Relaxed surfaces of MgNi4As2 (P42/mnm)

Miller indices refer to the conventional cell with roughly a = 7.0 Å, c = 3.7 Å. A slab's termination, or an adsorbate's site, needn't be the most stable one. Unless it was free, the lattice is the bulk crystal's, which may come from another functional.

A (211) slab with N added as an adsorbate (As12Mg6NNi24), relaxed in RPBE with the first 23 atoms held:
43
Lattice="8.1773 0 0 -3.3907 9.847 0 0 0 20.8051" pbc="T T F"
As 4.174 1.723 5.936
As -0.02 1.464 5.994
Ni 1.95 9.548 6.118
Ni 2.036 2.551 6.555
Ni 3.326 7.227 6.599
Mg 4.589 4.632 6.827
Ni 1.729 5.261 6.819
Ni -0.225 3.63 6.857
As 1.081 7.56 6.923
Mg -1.078 9.674 6.875
Ni -0.723 6.118 7.048
As 5.495 7.371 7.243
Ni 6.143 1.762 7.301
Ni 4.269 9.505 7.447
Ni 3.712 1.825 8.361
As 2.466 3.85 8.484
Ni 1.734 9.435 8.547
As 6.555 3.604 8.708
Ni 0.359 4.863 8.933
Ni 6.105 5.903 9.131
Mg 0.698 1.773 9.153
Mg 3.091 6.696 9.153
Ni 0.078 7.489 9.174
Ni -2.317 8.544 9.276
Ni 4.428 3.98 9.731
As -0.316 9.772 9.678
As 3.744 9.578 9.765
Ni 5.743 1.716 9.922
Ni 1.928 3.997 10.85
Ni 3.369 1.817 11.005
As 0.703 6.093 11.054
As 5.07 5.773 11.302
Mg -0.92 3.801 11.419
Ni -1.29 7.332 11.389
Mg 1.703 8.821 11.512
Ni 4.477 8.223 11.591
Ni 7.556 1.141 11.652
Ni 2.88 6.267 11.716
Ni -1.724 9.815 11.653
Ni 4.169 3.844 12.191
As 5.401 1.869 12.34
As 1.406 2.237 12.344
N -2.201 8.358 12.551

A (211) slab with N added as an adsorbate (As12Mg6NNi24), relaxed in RPBE with the first 23 atoms held:
43
Lattice="8.1773 0 0 -3.3907 9.847 0 0 0 20.8051" pbc="T T F"
As 4.174 1.723 5.936
As -0.02 1.464 5.994
Ni 1.95 9.548 6.118
Ni 2.036 2.551 6.555
Ni 3.326 7.227 6.599
Mg 4.589 4.632 6.827
Ni 1.729 5.261 6.819
Ni -0.225 3.63 6.857
As 1.081 7.56 6.923
Mg -1.078 9.674 6.875
Ni -0.723 6.118 7.048
As 5.495 7.371 7.243
Ni 6.143 1.762 7.301
Ni 4.269 9.505 7.447
Ni 3.712 1.825 8.361
As 2.466 3.85 8.484
Ni 1.734 9.435 8.547
As 6.555 3.604 8.708
Ni 0.359 4.863 8.933
Ni 6.105 5.903 9.131
Mg 0.698 1.773 9.153
Mg 3.091 6.696 9.153
Ni 0.078 7.489 9.174
Ni -2.378 8.498 9.303
As -0.334 9.769 9.625
Ni 4.42 4.034 9.745
As 3.705 9.589 9.784
Ni 5.735 1.739 9.94
Ni 1.951 3.958 10.873
Ni 3.393 1.811 11.022
As 0.696 6.032 11.049
Ni -1.258 7.319 11.236
As 5.149 5.831 11.342
Mg -0.872 3.762 11.421
Ni -1.791 9.794 11.413
Ni 4.423 8.189 11.571
Ni 7.554 1.105 11.656
Ni 2.883 6.259 11.797
Mg 1.143 9.107 11.855
Ni 4.215 3.902 12.179
As 1.414 2.115 12.33
N 2.789 7.976 12.263
As 5.43 1.939 12.366
